Relaxed structures from a DFT study of these cases:
- tetrakis(ethylmethylamido)hafnium adsorbed on a full inhibitor layer of butylphosphonic acid (bound by BuPO3H2 + OH* → PC4H10O3* + H2O; 3.3 per nm²) on amorphous HfO2 with 6.7 OH per nm²
- the reaction [C4H10O3P]H* + Hf(NEtMe)4 → [C4H10O3P]Hf(NEtMe)3* + HNEtMe (Hf(NEtMe)4 = tetrakis(ethylmethylamido)hafnium) at a full inhibitor layer of butylphosphonic acid (bound by BuPO3H2 + OH* → PC4H10O3* + H2O; 3.3 per nm²) on amorphous HfO2 with 6.7 OH per nm²
- the reaction Hf(NEtMe)4 → HfC12H32N4(H)* (in which the surface's O-H bond parts, with what it took from the surface in brackets; Hf(NEtMe)4 = tetrakis(ethylmethylamido)hafnium) at a full inhibitor layer of butylphosphonic acid (bound by BuPO3H2 + OH* → PC4H10O3* + H2O; 3.3 per nm²) on amorphous HfO2 with 6.7 OH per nm²
- the reaction O-H* + Hf(NEtMe)4 → O-Hf(NEtMe)3* + HNEtMe (Hf(NEtMe)4 = tetrakis(ethylmethylamido)hafnium) at a full inhibitor layer of butylphosphonic acid (bound by BuPO3H2 + OH* → PC4H10O3* + H2O; 3.3 per nm²) on amorphous HfO2 with 6.7 OH per nm²
- tetrakis(ethylmethylamido)hafnium adsorbed on a full inhibitor layer of butylphosphonic acid (bound by BuPO3H2 + OH* → PC4H10O3* + H2O; 3.3 per nm²), less one molecule per cell, on amorphous HfO2 with 6.7 OH per nm²
- the reaction Hf(NEtMe)4 → HfC12H32N4(H)* (in which the surface's O-H bond parts, with what it took from the surface in brackets; Hf(NEtMe)4 = tetrakis(ethylmethylamido)hafnium) at a full inhibitor layer of butylphosphonic acid (bound by BuPO3H2 + OH* → PC4H10O3* + H2O; 3.3 per nm²), less one molecule per cell, on amorphous HfO2 with 6.7 OH per nm²
- the reaction O-H* + Hf(NEtMe)4 → O-Hf(NEtMe)3* + HNEtMe (Hf(NEtMe)4 = tetrakis(ethylmethylamido)hafnium) at a full inhibitor layer of butylphosphonic acid (bound by BuPO3H2 + OH* → PC4H10O3* + H2O; 3.3 per nm²), less one molecule per cell, on amorphous HfO2 with 6.7 OH per nm²
- the reaction [C4H9O3P]H* + Hf(NEtMe)4 → [C4H9O3P]Hf(NEtMe)3* + HNEtMe (Hf(NEtMe)4 = tetrakis(ethylmethylamido)hafnium) at a full inhibitor layer of butylphosphonic acid (bound by BuPO3H2 + OH* → PC4H10O3* + H2O; 3.3 per nm²), less one molecule per cell, on amorphous HfO2 with 6.7 OH per nm²

They can include metastable forms and reference structures, such as a clean host or a free molecule. Learned potentials proposed many of the starting structures, and made any amorphous part.

A slab (C24H73Hf29N4O69P3), relaxed in r2SCAN+rVV10 with the first 49 atoms held:
202
Lattice="11.0452 0 0 -0.3012 10.8186 0 0 0 35" pbc="T T F"
H 3.936 6.808 6
O 4.147 7.473 6.655
H 0.503 1.544 7.021
H 2.618 3.776 7.005
O 1.034 0.885 7.479
O 1.971 3.436 7.627
H 6.892 8.544 7.691
O 1.544 9.102 7.869
O 9.528 8.735 8.066
Hf 3.057 7.979 8.209
H 4.377 10.627 8.22
O 2.018 6.307 8.3
O 4.565 9.685 8.311
O 6.901 8.257 8.61
Hf -0.088 9.996 8.559
O 10.165 4.413 8.75
Hf 2.333 1.742 8.914
O 4.261 1.958 8.916
Hf 1.026 4.792 8.981
H 6.879 6.044 8.958
O 9.872 0.572 9.287
O 6.962 5.309 9.578
O 7.571 2.533 9.751
Hf 8.725 8.243 9.782
O 1.72 0.124 9.932
Hf 5.617 9.168 10.042
O 1.548 3.061 10.13
Hf 8.717 4.309 10.109
O 3.958 7.954 10.117
Hf 5.618 2.347 10.356
O 9.403 6.454 10.389
O 10.53 9.066 10.431
O 5.564 0.263 10.567
Hf 8.797 1.012 10.78
O 7.66 9.826 10.836
O 0.983 5.385 10.872
O 5.046 4.194 10.951
O 6.887 7.56 10.973
O 9.74 2.813 11.216
Hf 6.206 5.764 11.69
O 1.466 8.172 11.661
Hf 0.733 10.249 11.7
Hf -0.152 6.857 11.828
Hf 0.517 3.438 11.92
O 7.726 4.499 11.956
O 4.279 2.079 12.061
O 6.846 1.814 12.203
Hf 3.387 7.977 12.179
O 5.192 9.052 12.168
O 9.945 0.147 12.259
O 0.977 1.452 12.295
O 4.206 6.097 12.373
O 10.355 5.027 12.649
O 2.821 10.152 12.579
Hf 5.141 0.297 12.682
Hf 7.394 8.699 12.733
Hf 4.014 4.01 12.756
O 9.408 8.084 12.762
O 2.134 3.743 13.182
O 6.766 6.869 13.4
O 6.687 10.454 13.496
Hf 7.45 3.088 13.64
O 0.447 9.874 13.689
Hf 10.817 1.054 13.943
O 0.392 6.871 13.93
O 5.613 4.057 13.965
O 8.873 1.743 14.209
O -0.01 3.112 14.2
O 3.101 8.038 14.242
O 8.213 4.838 14.504
O 4.416 0.212 14.602
Hf 10.216 5.073 14.688
Hf 10.176 8.541 14.72
Hf 2.234 10.091 14.744
O 7.958 8.753 14.82
H 4.763 6.971 14.941
O 1.629 1.125 14.985
O 3.262 5.068 15.026
Hf 7.943 0.141 15.13
O 6.574 1.798 15.133
Hf 1.859 3.303 15.256
Hf 7.442 6.643 15.32
Hf 1.937 6.802 15.39
O 9.678 10.512 15.391
O 5.328 6.561 15.613
O 9.484 6.819 15.644
O 3.761 2.706 15.798
O 0.894 5.075 15.786
O 0.968 8.614 15.793
Hf 4.967 4.473 16.04
Hf 5.029 1.171 16.332
O 9.594 3.937 16.533
H 10.099 0.791 16.668
O 6.907 5.118 16.675
O 6.322 10.54 16.681
H 7.57 4.422 16.8
O 3.047 10.363 16.784
H 6.377 9.626 17.016
O 0.756 2.752 17.055
O 9.608 1.484 17.183
O 5.802 2.881 17.332
O 2.589 6.952 17.328
O 7.068 7.815 17.27
P 10.316 2.906 17.369
H 6.192 7.528 17.647
O 4.143 5.045 17.83
H 10.021 8.475 17.925
H 7.678 7.854 18.087
H 5.437 2.949 18.221
H 9.546 6.045 18.219
P 3.64 6.414 18.308
P 3.093 10.621 18.314
O 4.467 0.891 18.409
H 0.21 6.393 18.418
H 8.461 10.093 18.397
O 4.772 7.42 18.504
H 1.672 1.373 18.648
H 0.753 10.544 18.555
H 4.092 8.617 18.804
C 10.269 6.559 18.855
C 9.947 8.033 18.933
C 1.838 0.351 18.999
C 10.025 3.27 19.111
H 9.285 4.069 19.139
H 7.256 5.225 19.077
O 3.428 9.368 19.139
H 1.799 4.387 19.223
C 8.315 9.699 19.411
H -0.095 3.689 19.511
N 8.601 8.265 19.468
H 10.705 8.562 19.54
H 8.585 1.748 19.571
H 5.679 4.745 19.667
H 7.285 9.918 19.702
H 10.234 1.262 19.858
C 6.743 4.784 19.935
C 2.835 6.144 19.898
H 10.261 6.103 19.853
H 1.987 6.834 19.941
C 9.544 2.102 19.962
H 7.096 3.748 20.039
H 3.271 4.054 20.093
C 2.385 4.699 20.094
H 8.98 10.268 20.071
C 1.816 0.252 20.532
H 5.554 8.359 20.54
H 3.538 6.454 20.676
H 1.564 10.017 20.819
H 0.852 0.63 20.891
H 2.951 2.048 20.876
H 3.903 0.589 20.955
N 6.952 5.576 21.13
C 2.936 1.015 21.235
Hf 7.959 7.334 21.268
H 5.417 9.959 21.273
C 9.389 2.474 21.432
H 1.211 3.44 21.361
C 1.589 4.467 21.374
H 0.705 5.117 21.381
H 8.766 3.372 21.51
C 5.543 8.89 21.502
H 0.99 7.613 21.7
H 10.364 2.751 21.847
H 7.815 1.04 21.853
H 4.997 5.35 21.855
H 5.997 3.059 21.984
H 4.633 8.552 22.021
H 10.003 9.022 22.113
H 9.43 0.46 22.243
C 6.033 5.226 22.206
N 6.762 8.635 22.248
C 8.787 1.344 22.253
N 9.456 7.067 22.596
C 2.79 0.99 22.749
H 3.247 3.986 22.673
C 2.394 4.666 22.65
H 2.777 5.685 22.736
C 0.744 7.981 22.698
C 6.19 3.811 22.753
C 10.294 8.235 22.829
H 1.305 8.9 22.874
H 6.167 5.942 23.026
H 1.831 1.413 23.064
H 7.196 3.647 23.141
H 2.542 10.785 23.131
H 3.583 1.561 23.237
H 8.643 1.632 23.297
H 8.915 5.219 23.397
H 10.651 5.516 23.435
H 1.082 7.242 23.426
H 1.788 4.465 23.537
C 9.669 5.994 23.544
H 6.474 10.311 23.463
H 5.481 3.642 23.568
C 6.794 9.261 23.553
H 10.091 8.65 23.831
H 7.829 9.281 23.906
H 4.881 8.511 24.282
H 9.593 6.355 24.581
C 5.925 8.564 24.599
H 6.279 7.547 24.776
H 5.957 9.104 25.549

A slab (C24H73Hf29N4O69P3), relaxed in r2SCAN+rVV10 with the first 49 atoms held:
202
Lattice="11.0452 0 0 -0.3012 10.8186 0 0 0 35" pbc="T T F"
H 3.936 6.808 6
O 4.147 7.473 6.655
H 0.503 1.544 7.021
H 2.618 3.776 7.005
O 1.034 0.885 7.479
O 1.971 3.436 7.627
H 6.892 8.544 7.691
O 1.544 9.102 7.869
O 9.528 8.735 8.066
Hf 3.057 7.979 8.209
H 4.377 10.627 8.22
O 2.018 6.307 8.3
O 4.565 9.685 8.311
O 6.901 8.257 8.61
Hf -0.088 9.996 8.559
O 10.165 4.413 8.75
Hf 2.333 1.742 8.914
O 4.261 1.958 8.916
Hf 1.026 4.792 8.981
H 6.879 6.044 8.958
O 9.872 0.572 9.287
O 6.962 5.309 9.578
O 7.571 2.533 9.751
Hf 8.725 8.243 9.782
O 1.72 0.124 9.932
Hf 5.617 9.168 10.042
O 1.548 3.061 10.13
Hf 8.717 4.309 10.109
O 3.958 7.954 10.117
Hf 5.618 2.347 10.356
O 9.403 6.454 10.389
O 10.53 9.066 10.431
O 5.564 0.263 10.567
Hf 8.797 1.012 10.78
O 7.66 9.826 10.836
O 0.983 5.385 10.872
O 5.046 4.194 10.951
O 6.887 7.56 10.973
O 9.74 2.813 11.216
Hf 6.206 5.764 11.69
O 1.466 8.172 11.661
Hf 0.733 10.249 11.7
Hf -0.152 6.857 11.828
Hf 0.517 3.438 11.92
O 7.726 4.499 11.956
O 4.279 2.079 12.061
O 6.846 1.814 12.203
Hf 3.387 7.977 12.179
O 5.192 9.052 12.168
O 9.95 0.155 12.261
O 0.983 1.453 12.305
O 4.208 6.097 12.374
O 2.819 10.145 12.572
Hf 5.156 0.303 12.67
O 10.358 5.028 12.658
Hf 7.397 8.7 12.733
Hf 4.018 4.008 12.758
O 9.403 8.082 12.77
O 2.135 3.764 13.177
O 6.766 6.867 13.393
O 6.697 10.457 13.49
Hf 7.452 3.091 13.642
O 0.445 9.875 13.691
O 0.383 6.879 13.943
Hf 10.828 1.054 13.955
O 5.623 4.081 13.96
O 8.883 1.75 14.214
O 0.001 3.114 14.208
O 3.093 8.036 14.241
O 8.211 4.841 14.511
O 4.409 0.251 14.563
Hf 10.219 5.08 14.699
Hf 10.177 8.545 14.732
Hf 2.252 10.082 14.722
O 7.946 8.747 14.83
H 4.75 6.982 14.943
O 1.636 1.115 15.016
O 3.256 5.092 15.039
Hf 7.944 0.15 15.126
O 6.581 1.808 15.12
Hf 1.865 3.318 15.256
Hf 7.433 6.632 15.3
Hf 1.935 6.814 15.418
O 9.67 10.518 15.401
O 5.321 6.575 15.613
O 3.779 2.725 15.72
O 9.469 6.824 15.662
O 0.893 5.088 15.791
O 0.965 8.624 15.803
Hf 4.959 4.487 16.043
Hf 5.011 1.18 16.301
O 9.616 3.922 16.533
H 10.131 0.81 16.722
O 6.894 5.148 16.701
O 3.216 10.193 16.701
O 6.323 10.583 16.684
H 7.546 4.447 16.844
H 6.323 9.668 17.014
O 0.806 2.789 17.074
O 9.681 1.489 17.283
O 5.784 2.884 17.313
O 6.957 7.835 17.267
P 10.366 2.933 17.396
O 2.587 6.955 17.363
H 6.141 7.489 17.725
O 4.11 4.995 17.839
H 1.359 0.79 17.94
H 7.654 7.839 17.936
H 5.415 2.972 18.199
P 3.106 10.528 18.218
O 4.284 0.964 18.317
P 3.57 6.332 18.365
H 0.877 9.91 18.389
H 9.247 9.089 18.498
C 1.705 0.02 18.637
O 4.71 7.314 18.67
H 8.021 2.646 18.92
H 8.2 4.387 18.915
H 4.157 8.512 18.87
H 9.882 7.518 19.014
C 10.065 3.323 19.119
O 3.613 9.421 19.14
H 6.448 9.907 19.241
H 7.986 10.788 19.153
C 8.565 3.471 19.392
H 10.608 4.242 19.366
C 9.503 8.481 19.373
H 1.892 5.213 19.559
H 1.792 2.537 19.675
H 10.492 2.516 19.72
H 7.523 7.697 19.828
C 7.224 10.403 19.843
C 2.672 5.921 19.864
H 10.315 8.999 19.887
H 1.446 7.694 19.953
C 1.456 0.451 20.086
H 0.369 0.496 20.239
H 7.051 0.451 20.312
C 8.319 8.289 20.324
H 3.161 1.737 20.39
C 2.071 1.805 20.441
H 3.37 5.363 20.5
H 6.347 4.581 20.596
C 2.073 7.099 20.626
H 6.168 2.822 20.655
H 1.524 10.501 20.776
C 8.214 3.51 20.874
N 7.764 9.518 20.86
H 2.876 7.766 20.957
C 6.713 3.671 21.082
H 4.653 0.295 21.233
H 8.654 7.657 21.157
H 8.56 2.586 21.355
H 8.751 4.333 21.361
H 4.927 9.474 21.443
H 0.429 6.014 21.499
C 1.651 2.289 21.821
C 1.255 6.655 21.833
H 0.568 2.43 21.885
H 0.046 8.454 22.021
C 4.574 10.356 21.997
H 2.124 3.242 22.068
H 6.455 3.728 22.141
H 10.154 0.302 22.386
H 1.881 6.03 22.481
H 3.625 10.073 22.482
H 1.933 1.568 22.593
C 0.71 7.834 22.629
Hf 7.166 9.578 22.815
H 5.063 1.93 22.931
N 5.869 0.003 22.951
H 5.217 6.198 22.961
H 4.59 7.84 23.017
H 1.525 8.475 22.978
H 7.556 5.806 23.075
N 6.633 7.685 23.39
C 10.213 0.142 23.465
H 8.652 7.123 23.525
C 5.286 7.154 23.509
H 0.147 7.51 23.506
C 5.42 1.181 23.657
C 7.656 6.705 23.704
H -0.179 10.451 23.663
H 7.378 2.056 23.928
N 8.759 10.209 23.915
H 10.264 1.129 23.952
H 4.543 0.931 24.28
C 6.502 1.79 24.526
H 7.635 6.376 24.753
C 4.819 6.943 24.948
H 6.135 2.692 25.02
H 3.786 6.589 24.97
H 6.827 1.089 25.297
C 8.709 10.026 25.358
H 5.432 6.204 25.467
H 4.873 7.884 25.503
H 9.697 8.102 25.489
H 7.723 9.617 25.624
H -0.259 9.474 25.714
H 9.079 0.187 25.86
C 9.783 9.099 25.923
H 9.682 9.012 27.007

A slab (C24H73Hf29N4O69P3), relaxed in r2SCAN+rVV10 with the first 49 atoms held:
202
Lattice="11.0452 0 0 -0.3012 10.8186 0 0 0 35" pbc="T T F"
H 3.936 6.808 6
O 4.147 7.473 6.655
H 0.503 1.544 7.021
H 2.618 3.776 7.005
O 1.034 0.885 7.479
O 1.971 3.436 7.627
H 6.892 8.544 7.691
O 1.544 9.102 7.869
O 9.528 8.735 8.066
Hf 3.057 7.979 8.209
H 4.377 10.627 8.22
O 2.018 6.307 8.3
O 4.565 9.685 8.311
O 6.901 8.257 8.61
Hf -0.088 9.996 8.559
O 10.165 4.413 8.75
Hf 2.333 1.742 8.914
O 4.261 1.958 8.916
Hf 1.026 4.792 8.981
H 6.879 6.044 8.958
O 9.872 0.572 9.287
O 6.962 5.309 9.578
O 7.571 2.533 9.751
Hf 8.725 8.243 9.782
O 1.72 0.124 9.932
Hf 5.617 9.168 10.042
O 1.548 3.061 10.13
Hf 8.717 4.309 10.109
O 3.958 7.954 10.117
Hf 5.618 2.347 10.356
O 9.403 6.454 10.389
O 10.53 9.066 10.431
O 5.564 0.263 10.567
Hf 8.797 1.012 10.78
O 7.66 9.826 10.836
O 0.983 5.385 10.872
O 5.046 4.194 10.951
O 6.887 7.56 10.973
O 9.74 2.813 11.216
Hf 6.206 5.764 11.69
O 1.466 8.172 11.661
Hf 0.733 10.249 11.7
Hf -0.152 6.857 11.828
Hf 0.517 3.438 11.92
O 7.726 4.499 11.956
O 4.279 2.079 12.061
O 6.846 1.814 12.203
Hf 3.387 7.977 12.179
O 5.192 9.052 12.168
O 9.951 0.149 12.257
O 0.982 1.453 12.299
O 4.206 6.096 12.366
O 2.819 10.148 12.572
Hf 5.15 0.3 12.671
O 10.354 5.026 12.659
Hf 7.393 8.695 12.735
Hf 4.015 4.009 12.759
O 9.404 8.086 12.768
O 2.132 3.754 13.176
O 6.762 6.866 13.409
O 6.698 10.453 13.488
Hf 7.455 3.09 13.641
O 0.451 9.874 13.693
Hf 10.825 1.052 13.946
O 0.387 6.875 13.928
O 5.621 4.08 13.965
O 8.885 1.75 14.206
O -0.001 3.112 14.206
O 3.107 8.043 14.239
O 8.202 4.843 14.529
O 4.414 0.236 14.567
Hf 10.211 5.068 14.7
Hf 10.178 8.546 14.725
Hf 2.253 10.096 14.742
O 7.946 8.744 14.836
O 1.633 1.123 15
O 3.258 5.09 15.008
H 4.738 7.013 14.998
Hf 7.941 0.148 15.124
O 6.587 1.806 15.113
Hf 1.863 3.306 15.254
Hf 7.437 6.655 15.328
Hf 1.929 6.811 15.366
O 9.672 10.511 15.386
O 5.313 6.58 15.648
O 3.78 2.723 15.706
O 9.478 6.82 15.652
O 0.896 5.084 15.795
O 0.964 8.612 15.797
Hf 4.954 4.485 16.021
Hf 5.016 1.183 16.302
O 9.622 3.903 16.524
H 10.136 0.769 16.692
O 6.882 5.157 16.715
O 3.169 10.279 16.731
O 6.313 10.565 16.661
H 7.525 4.446 16.849
H 6.305 9.653 17.01
O 0.806 2.759 17.081
O 9.671 1.458 17.232
O 5.794 2.905 17.294
O 2.626 6.986 17.295
O 6.928 7.851 17.314
P 10.36 2.893 17.374
H 6.101 7.429 17.61
O 3.974 4.89 17.813
H 9.645 8.622 17.956
H 5.412 2.948 18.178
H 7.451 7.985 18.195
O 4.415 0.964 18.329
P 3.382 6.189 18.35
P 3.276 10.488 18.282
H 9.078 6.179 18.4
H 10.8 6.511 18.351
H 8.178 10.296 18.514
H 1.615 0.942 18.628
H 0.986 10.027 18.57
C 9.885 6.711 18.911
O 4.539 7.049 18.925
H 4.265 8.109 18.956
C 9.597 8.194 18.972
O 3.943 9.369 19.03
C 1.657 10.786 18.988
C 10 3.277 19.079
H 8.908 3.375 19.096
H 1.484 5.092 19.13
H 6.903 5.113 19.14
H 10.395 4.272 19.288
N 8.271 8.443 19.542
C 7.965 9.877 19.505
C 2.187 5.778 19.617
H 10.38 8.715 19.551
H 6.912 10.054 19.729
H 10.266 1.259 19.798
H 1.636 6.7 19.832
H 10.004 6.296 19.921
H 5.475 4.53 19.98
C 10.448 2.282 20.14
C 6.558 4.684 20.082
H 7.023 3.695 20.193
H 8.574 10.451 20.222
H 0.483 2.365 20.294
C 1.7 10.702 20.519
H 3.328 4.283 20.684
H 3.935 0.804 20.753
H 2.026 9.696 20.797
H 0.987 0.004 20.914
H 2.602 1.915 20.939
C 2.732 5.176 20.904
C 2.933 0.897 21.183
N 6.861 5.563 21.19
H 8.645 2.277 21.291
Hf 7.669 7.413 21.3
C 9.7 2.529 21.447
H 3.408 5.896 21.372
H 1.033 3.994 21.48
H 4.657 7.458 21.534
H 4.292 9.173 21.581
H 9.718 3.603 21.675
C 1.623 4.82 21.887
H 0.799 7.946 21.893
H 0.934 5.668 21.974
H 9.755 9.285 22.018
C 4.854 8.378 22.085
N 6.276 8.664 22.064
H 6.015 10.739 22.151
H 6.317 3.002 22.279
H 5.14 5.187 22.345
H 10.247 0.671 22.426
C 6.235 5.165 22.447
H 7.66 10.185 22.41
C 10.25 1.746 22.626
N 9.215 7.37 22.628
C 6.613 9.953 22.642
C 3.021 0.72 22.693
H 0.237 2.037 22.837
C 0.46 8.369 22.841
C 9.996 8.58 22.828
H 3.059 10.532 22.946
C 6.635 3.787 22.968
H 0.973 9.319 22.993
H 3.731 1.422 23.136
H 7.715 3.703 23.096
H 4.454 8.257 23.103
H 2.054 0.874 23.179
H 2.863 3.613 23.192
H 6.474 5.922 23.213
C 2.161 4.448 23.261
H 9.663 1.914 23.532
H 8.737 5.551 23.548
H 10.448 5.946 23.625
H 0.762 7.696 23.646
H 2.694 5.291 23.71
C 9.44 6.377 23.66
H 9.7 9.077 23.769
H 6.154 3.598 23.931
H 1.361 4.155 23.944
C 6.424 10.038 24.154
H 5.381 9.892 24.437
H 7.035 0.2 24.523
H 9.302 6.804 24.666
H 7.025 9.274 24.652

A slab (C12H41Hf28O69P3), relaxed in r2SCAN+rVV10 with the first 49 atoms held:
153
Lattice="11.0452 0 0 -0.3012 10.8186 0 0 0 32.5" pbc="T T F"
H 3.936 6.808 6
O 4.147 7.473 6.655
H 0.503 1.544 7.021
H 2.618 3.776 7.005
O 1.034 0.885 7.479
O 1.971 3.436 7.627
H 6.892 8.544 7.691
O 1.544 9.102 7.869
O 9.528 8.735 8.066
Hf 3.057 7.979 8.209
H 4.377 10.627 8.22
O 2.018 6.307 8.3
O 4.565 9.685 8.312
O 6.901 8.257 8.61
Hf -0.088 9.996 8.559
O 10.165 4.413 8.75
Hf 2.333 1.742 8.914
O 4.261 1.958 8.916
Hf 1.026 4.792 8.981
H 6.879 6.044 8.958
O 9.872 0.572 9.287
O 6.962 5.309 9.578
O 7.571 2.533 9.751
Hf 8.725 8.243 9.782
O 1.72 0.124 9.932
Hf 5.617 9.168 10.042
O 1.548 3.061 10.13
Hf 8.717 4.309 10.109
O 3.958 7.954 10.117
Hf 5.618 2.347 10.356
O 9.403 6.454 10.389
O 10.53 9.066 10.431
O 5.564 0.263 10.567
Hf 8.797 1.012 10.78
O 7.66 9.826 10.836
O 0.983 5.385 10.872
O 5.046 4.194 10.951
O 6.887 7.56 10.973
O 9.74 2.813 11.216
Hf 6.206 5.764 11.69
O 1.466 8.172 11.661
Hf 0.733 10.249 11.7
Hf -0.152 6.857 11.828
Hf 0.517 3.438 11.92
O 7.726 4.499 11.956
O 4.279 2.079 12.061
O 6.846 1.814 12.203
Hf 3.387 7.977 12.179
O 5.192 9.052 12.168
O 9.939 0.155 12.268
O 0.979 1.449 12.304
O 4.207 6.098 12.368
O 2.816 10.148 12.573
Hf 5.153 0.303 12.672
O 10.357 5.028 12.653
Hf 7.395 8.699 12.734
Hf 4.018 4.01 12.758
O 9.402 8.086 12.771
O 2.136 3.761 13.171
O 6.762 6.868 13.396
O 6.693 10.455 13.495
Hf 7.451 3.087 13.644
O 0.438 9.876 13.693
O 0.383 6.881 13.937
Hf 10.82 1.051 13.959
O 5.628 4.083 13.956
O 8.877 1.748 14.233
O 0.005 3.113 14.194
O 3.097 8.04 14.238
O 8.213 4.844 14.504
O 4.41 0.243 14.568
Hf 10.222 5.076 14.691
Hf 10.172 8.549 14.732
Hf 2.249 10.086 14.723
O 7.942 8.743 14.835
O 1.635 1.115 15.012
O 3.263 5.093 15.02
H 4.761 6.992 14.963
Hf 7.935 0.143 15.136
O 6.573 1.804 15.126
Hf 1.868 3.314 15.248
Hf 7.439 6.625 15.3
Hf 1.937 6.814 15.399
O 9.661 10.525 15.416
O 5.332 6.577 15.626
O 3.784 2.724 15.702
O 9.475 6.82 15.664
O 0.899 5.089 15.785
O 0.962 8.623 15.798
Hf 4.962 4.481 16.032
Hf 4.997 1.18 16.31
O 9.625 3.876 16.473
O 6.897 5.131 16.697
O 3.21 10.194 16.707
O 6.325 10.593 16.715
H 10.142 0.836 16.83
H 7.545 4.427 16.842
O 0.832 2.795 17.079
H 6.332 9.699 17.089
O 5.768 2.881 17.322
O 2.631 6.999 17.323
O 7.032 7.8 17.316
O 9.728 1.509 17.419
P 10.396 2.962 17.399
O 4.068 4.976 17.811
H 6.196 7.458 17.754
H 7.734 7.695 17.967
H 0.862 9.979 18.127
H 5.383 2.96 18.202
P 3.136 10.495 18.235
O 4.224 0.988 18.323
P 3.596 6.343 18.32
H 1.421 0.86 18.528
O 4.784 7.268 18.61
H 4.271 8.492 18.821
C 1.435 10.659 18.769
H 9 3.602 19.14
C 10.092 3.563 19.056
H 10.44 4.602 19.067
O 3.776 9.412 19.107
H 1.734 5.577 19.542
C 2.687 6.032 19.833
H 10.434 1.707 20.087
H 0.731 2.836 20.182
C 10.683 2.766 20.21
C 1.233 10.313 20.248
H 3.626 4.164 20.33
H 2.46 7.004 20.284
H 1.485 9.259 20.394
H 0.17 10.415 20.491
C 3.432 5.128 20.813
H 3.41 0.327 20.914
H 4.411 5.562 21.047
C 2.359 0.336 21.217
H 2.034 1.379 21.159
H 9.064 3.208 21.542
C 10.158 3.252 21.557
H 10.417 4.31 21.686
H 1.652 4.528 21.845
C 2.65 4.899 22.101
H 3.479 2.948 22.549
H 10.407 1.388 22.625
H 2.497 5.857 22.609
C 1.946 10.647 22.647
C 10.686 2.439 22.73
H 2.348 9.633 22.724
H 0.73 2.485 22.79
C 3.337 3.915 23.037
H 0.906 10.617 22.98
H 2.802 0.459 23.344
H 4.322 4.28 23.337
H 10.284 2.798 23.679
H 2.753 3.749 23.944

A slab (C12H41Hf28O69P3), relaxed in r2SCAN+rVV10 with the first 49 atoms held:
153
Lattice="11.0452 0 0 -0.3012 10.8186 0 0 0 32.5" pbc="T T F"
H 3.936 6.808 6
O 4.147 7.473 6.655
H 0.503 1.544 7.021
H 2.618 3.776 7.005
O 1.034 0.885 7.479
O 1.971 3.436 7.627
H 6.892 8.544 7.691
O 1.544 9.102 7.869
O 9.528 8.735 8.066
Hf 3.057 7.979 8.209
H 4.377 10.627 8.22
O 2.018 6.307 8.3
O 4.565 9.685 8.312
O 6.901 8.257 8.61
Hf -0.088 9.996 8.559
O 10.165 4.413 8.75
Hf 2.333 1.742 8.914
O 4.261 1.958 8.916
Hf 1.026 4.792 8.981
H 6.879 6.044 8.958
O 9.872 0.572 9.287
O 6.962 5.309 9.578
O 7.571 2.533 9.751
Hf 8.725 8.243 9.782
O 1.72 0.124 9.932
Hf 5.617 9.168 10.042
O 1.548 3.061 10.13
Hf 8.717 4.309 10.109
O 3.958 7.954 10.117
Hf 5.618 2.347 10.356
O 9.403 6.454 10.389
O 10.53 9.066 10.431
O 5.564 0.263 10.567
Hf 8.797 1.012 10.78
O 7.66 9.826 10.836
O 0.983 5.385 10.872
O 5.046 4.194 10.951
O 6.887 7.56 10.973
O 9.74 2.813 11.216
Hf 6.206 5.764 11.69
O 1.466 8.172 11.661
Hf 0.733 10.249 11.7
Hf -0.152 6.857 11.828
Hf 0.517 3.438 11.92
O 7.726 4.499 11.956
O 4.279 2.079 12.061
O 6.846 1.814 12.203
Hf 3.387 7.977 12.179
O 5.192 9.052 12.168
O 9.946 0.155 12.261
O 0.985 1.452 12.307
O 4.205 6.096 12.372
O 2.818 10.145 12.573
Hf 5.156 0.303 12.671
O 10.358 5.027 12.651
Hf 7.394 8.703 12.735
Hf 4.019 4.005 12.758
O 9.402 8.085 12.765
O 2.135 3.771 13.188
O 6.761 6.872 13.391
O 6.686 10.458 13.507
Hf 7.444 3.088 13.649
O 0.441 9.875 13.689
O 0.384 6.877 13.938
Hf 10.82 1.051 13.954
O 5.618 4.08 13.964
O 8.871 1.742 14.225
O -0.003 3.112 14.198
O 3.089 8.037 14.24
O 8.214 4.844 14.49
O 4.402 0.265 14.563
Hf 10.218 5.077 14.689
Hf 10.173 8.541 14.726
Hf 2.251 10.081 14.711
O 7.944 8.747 14.827
O 1.629 1.113 15.022
H 4.765 6.986 14.953
Hf 7.932 0.148 15.148
O 6.57 1.812 15.145
O 3.254 5.102 15.068
Hf 1.855 3.317 15.259
Hf 7.437 6.629 15.296
Hf 1.936 6.811 15.42
O 9.664 10.515 15.398
O 5.338 6.579 15.619
O 3.77 2.734 15.722
O 9.474 6.819 15.658
O 0.884 5.087 15.794
O 0.959 8.625 15.798
Hf 4.959 4.489 16.061
Hf 4.982 1.18 16.315
O 9.583 3.89 16.495
H 10.112 0.788 16.706
O 6.919 5.113 16.673
O 3.231 10.173 16.69
O 6.313 10.601 16.729
H 7.599 4.427 16.763
O 0.772 2.788 17.075
H 6.323 9.704 17.096
O 9.661 1.461 17.276
O 5.733 2.876 17.35
O 7.089 7.797 17.293
P 10.327 2.913 17.379
O 2.618 6.981 17.35
H 6.209 7.55 17.73
H 1.27 0.83 17.916
O 4.204 5.097 17.867
H 7.774 7.631 17.95
H 0.801 9.891 17.908
H 5.349 2.951 18.231
P 2.993 10.545 18.186
O 4.108 1.018 18.306
P 3.695 6.475 18.322
O 4.822 7.497 18.483
C 1.244 10.735 18.451
H 7.897 3.645 18.608
H 4.142 8.705 18.849
C 9.984 3.337 19.084
H 10.306 4.373 19.215
O 3.49 9.466 19.166
H 1.142 5.337 19.25
H 8.217 2.143 19.427
C 8.493 3.201 19.408
H 10.599 2.716 19.74
H 2.389 4.183 19.671
H 11.028 0.088 19.89
C 2.962 6.237 19.937
C 0.769 10.772 19.902
C 1.922 5.122 19.987
H 6.075 4.366 20.117
H 1.626 2.01 20.218
H 2.537 7.197 20.246
H 0.957 9.803 20.374
H 3.799 6.026 20.608
C 1.702 1.054 20.748
C 8.094 3.868 20.719
H 8.436 4.909 20.709
H 2.774 0.861 20.861
H 6.212 2.803 20.929
C 6.584 3.831 20.925
H 0.57 4.143 21.339
C 1.308 4.949 21.375
H 8.606 3.383 21.558
H 0.756 5.857 21.646
H 6.293 4.295 21.869
H -0.017 1.406 22.023
C 1.043 1.153 22.117
H 2.96 3.786 22.162
C 2.337 4.636 22.455
H 1.105 0.2 22.648
H 3.001 5.482 22.642
H 1.513 1.913 22.741
H 1.853 4.387 23.401
